Relaxed structures: P42/mnm IrO2(110) on Pnma CaSc2O4(001)

3 cells of IrO2(110) on 2 of CaSc2O4(001), with [1-10] along [010]; the film is strained by −0.6% and −0.7% in the plane and +0.4% along its normal. The learned potential PET-MAD placed the film on the substrate, for up to three pairs of terminations. DFT then relaxed up to 6 Å on each side of the interface, with the rest of the substrate held and the rest of the film rigid, and the same atoms of each slab alone.

The interface (16 Ca, 24 Ir, 112 O and 32 Sc atoms), relaxed in r2SCAN+rVV10:
184
Lattice="6.2789 0 0 0 9.4215 0 0 0 48" pbc="T T F"
O 2.358 0.22 6.992
O 5.497 0.22 6.992
O 0.786 6.764 7.573
O 3.925 6.764 7.573
Ca 2.357 2.308 7.748
Ca 5.496 2.308 7.748
Sc 0.788 8.822 7.904
Sc 3.927 8.822 7.904
O 0.786 4.053 8.103
O 3.926 4.053 8.103
Sc 2.356 5.635 8.05
Sc 5.495 5.635 8.05
O 0.786 1.339 9.098
O 3.926 1.339 9.098
O 2.355 8.338 9.522
O 5.494 8.338 9.522
O 2.356 5.462 10.042
O 5.495 5.462 10.042
Sc 2.356 0.749 10.445
Sc 5.496 0.749 10.445
Sc 0.787 4.044 10.453
Sc 3.926 4.044 10.453
Ca 0.785 7.195 10.837
Ca 3.925 7.195 10.837
O 2.355 2.816 11.131
O 5.495 2.816 11.131
O 0.786 0.238 11.656
O 3.926 0.238 11.656
O 0.785 4.907 12.345
O 3.924 4.907 12.345
O 2.355 7.46 12.827
O 5.494 7.46 12.827
Ca 0.785 2.409 13.043
Ca 3.924 2.409 13.043
Sc 0.785 8.754 13.498
Sc 3.924 8.754 13.498
Sc 2.355 5.465 13.554
Sc 5.494 5.465 13.554
O 2.355 0.754 13.898
O 5.494 0.754 13.898
O 2.355 3.539 14.482
O 5.494 3.539 14.482
O 0.785 5.883 15.004
O 3.924 5.883 15.004
O 0.785 8.667 15.587
O 3.924 8.667 15.587
Sc 0.785 3.957 15.931
Sc 3.924 3.957 15.931
Sc 2.355 0.668 15.988
Sc 5.494 0.668 15.988
Ca 2.355 7.013 16.443
Ca 5.494 7.013 16.443
O 0.785 1.962 16.659
O 3.924 1.962 16.659
O 2.355 4.515 17.141
O 5.494 4.515 17.141
O 2.355 9.226 17.896
O 5.494 9.226 17.896
O 0.785 6.673 18.379
O 3.924 6.673 18.379
Ca 2.355 2.302 18.595
Ca 5.494 2.302 18.595
Sc 2.355 5.378 19.049
Sc 5.494 5.378 19.049
Sc 0.785 8.667 19.106
Sc 3.924 8.667 19.106
O 0.785 3.956 19.45
O 3.924 3.956 19.45
O 0.785 1.172 20.033
O 3.924 1.172 20.033
O 2.355 8.25 20.556
O 5.494 8.25 20.556
O 2.355 5.465 21.139
O 5.494 5.465 21.139
Sc 2.355 0.754 21.483
Sc 5.494 0.754 21.483
Sc 0.785 4.043 21.54
Sc 3.924 4.043 21.54
Ca 0.785 7.119 21.994
Ca 3.924 7.119 21.994
O 2.355 2.749 22.21
O 5.494 2.749 22.21
O 0.785 0.196 22.693
O 3.924 0.196 22.693
O 3.917 4.948 23.396
O 0.771 5.002 23.354
O 2.372 7.505 23.915
O 5.483 7.491 23.968
Ca 0.787 2.365 24.056
Ca 3.926 2.421 24.313
Sc 5.489 5.446 24.561
Sc 2.334 5.48 24.574
Sc 0.797 8.736 24.643
Sc 3.939 8.772 24.584
O 2.321 0.732 25.03
O 5.561 0.706 25.064
O 5.573 3.571 25.386
O 2.264 3.607 25.528
O 0.822 5.938 25.962
O 3.821 5.912 26.03
O 0.833 8.658 26.848
O 3.932 8.72 26.78
O 3.975 2.083 26.867
Sc 0.69 3.964 26.868
Sc 2.463 0.764 27.057
Sc 3.831 4.05 27.1
Sc 5.466 0.747 27.152
Ca 5.496 6.977 27.291
Ca 2.369 6.96 27.437
O 5.51 4.839 27.748
O 0.882 1.664 28.054
O 1.865 4.614 28.357
O 4.192 0.995 29.037
O 4.102 7.232 29.09
O 4.087 4.144 29.24
O 6.138 8.915 30.021
Ir 1.048 1.149 30.127
O 2.242 8.943 30.137
O 6.167 2.714 30.216
Ir 1.169 4.274 30.24
O 2.301 2.644 30.323
Ir 4.238 2.593 30.326
O 6.181 5.788 30.251
Ir 4.189 8.873 30.263
Ir 4.234 5.726 30.376
Ir 1.065 7.417 30.358
O 2.318 5.823 30.535
O 4.256 1.002 31.497
O 4.256 7.318 31.53
O 4.263 4.142 31.572
O 1.05 0.982 32.163
O 0.993 4.131 32.224
O 1.017 7.26 32.29
Ir 1.056 2.55 33.432
O 2.995 2.559 33.445
O 2.995 8.843 33.44
Ir 4.201 0.991 33.454
O 5.403 2.555 33.477
Ir 4.205 4.128 33.486
Ir 1.06 5.684 33.467
O 3 5.699 33.473
O 5.402 5.702 33.496
Ir 4.204 7.278 33.468
Ir 1.058 8.847 33.451
O 5.404 8.847 33.474
O 1.064 0.984 34.682
O 1.064 4.125 34.682
O 1.064 7.265 34.682
O 4.202 0.984 35.42
O 4.202 4.125 35.42
O 4.202 7.265 35.42
O 2.268 2.556 36.649
Ir 4.201 2.554 36.646
O 2.268 5.697 36.649
Ir 4.201 5.695 36.646
O 2.268 8.837 36.649
Ir 4.201 8.835 36.646
Ir 1.062 0.987 36.651
O 6.134 2.555 36.66
Ir 1.062 4.127 36.651
O 6.134 5.696 36.66
Ir 1.062 7.268 36.651
O 6.134 8.836 36.66
O 4.183 0.985 37.849
O 4.183 4.126 37.849
O 4.183 7.266 37.849
O 1.073 0.988 38.599
O 1.073 4.129 38.599
O 1.073 7.269 38.599
Ir 4.21 0.989 39.77
Ir 4.21 4.129 39.77
Ir 4.21 7.27 39.77
Ir 1.071 2.559 39.857
O 3.015 2.558 39.905
O 5.405 2.559 39.885
Ir 1.071 5.7 39.857
O 3.015 5.698 39.905
O 5.405 5.699 39.885
Ir 1.071 8.84 39.857
O 3.015 8.838 39.905
O 5.405 8.84 39.885
O 1.053 0.989 41.012
O 1.053 4.129 41.012
O 1.053 7.27 41.012

The strained slab of P42/mnm IrO2(110) alone (24 Ir and 48 O atoms), relaxed in r2SCAN+rVV10:
72
Lattice="6.2789 0 0 0 9.4215 0 0 0 25.6" pbc="T T F"
O 4.21 0.984 6.827
O 4.21 4.125 6.827
O 4.21 7.265 6.827
O 2.275 2.555 8.001
Ir 4.214 2.555 8
O 6.151 2.555 7.991
O 2.275 5.695 8.001
Ir 4.214 5.695 8
O 6.151 5.695 7.991
O 2.275 8.836 8.001
Ir 4.214 8.835 8
O 6.151 8.836 7.991
Ir 1.075 0.985 8.09
Ir 1.075 4.125 8.09
Ir 1.075 7.266 8.09
O 4.207 0.984 9.242
O 4.207 4.125 9.242
O 4.207 7.265 9.242
O 1.028 0.984 10.001
O 1.028 4.124 10.001
O 1.028 7.265 10.001
Ir 4.194 0.984 11.194
Ir 1.054 2.554 11.212
O 2.991 2.554 11.19
O 5.395 2.554 11.205
Ir 4.194 4.124 11.194
Ir 1.054 5.694 11.212
O 2.991 5.694 11.19
O 5.395 5.694 11.205
Ir 4.194 7.265 11.194
Ir 1.054 8.835 11.212
O 2.991 8.835 11.19
O 5.395 8.835 11.205
O 1.056 0.983 12.431
O 1.056 4.124 12.431
O 1.056 7.264 12.431
O 4.194 0.984 13.169
O 4.194 4.124 13.169
O 4.194 7.265 13.169
Ir 1.054 0.986 14.4
O 2.26 2.556 14.398
Ir 4.193 2.554 14.394
O 6.126 2.554 14.409
Ir 1.054 4.127 14.4
O 2.26 5.696 14.398
Ir 4.193 5.694 14.394
O 6.126 5.695 14.409
Ir 1.054 7.267 14.4
O 2.26 8.837 14.398
Ir 4.193 8.835 14.394
O 6.126 8.835 14.409
O 4.175 0.985 15.598
O 4.175 4.125 15.598
O 4.175 7.266 15.598
O 1.065 0.988 16.348
O 1.065 4.128 16.348
O 1.065 7.269 16.348
Ir 4.202 0.988 17.519
Ir 4.202 4.128 17.519
Ir 4.202 7.269 17.519
Ir 1.062 2.558 17.605
O 5.397 2.558 17.633
Ir 1.062 5.699 17.605
O 5.397 5.699 17.633
Ir 1.062 8.839 17.605
O 5.397 8.839 17.633
O 3.007 2.557 17.654
O 3.007 5.697 17.654
O 3.007 8.838 17.654
O 1.045 0.988 18.76
O 1.045 4.129 18.76
O 1.045 7.269 18.76
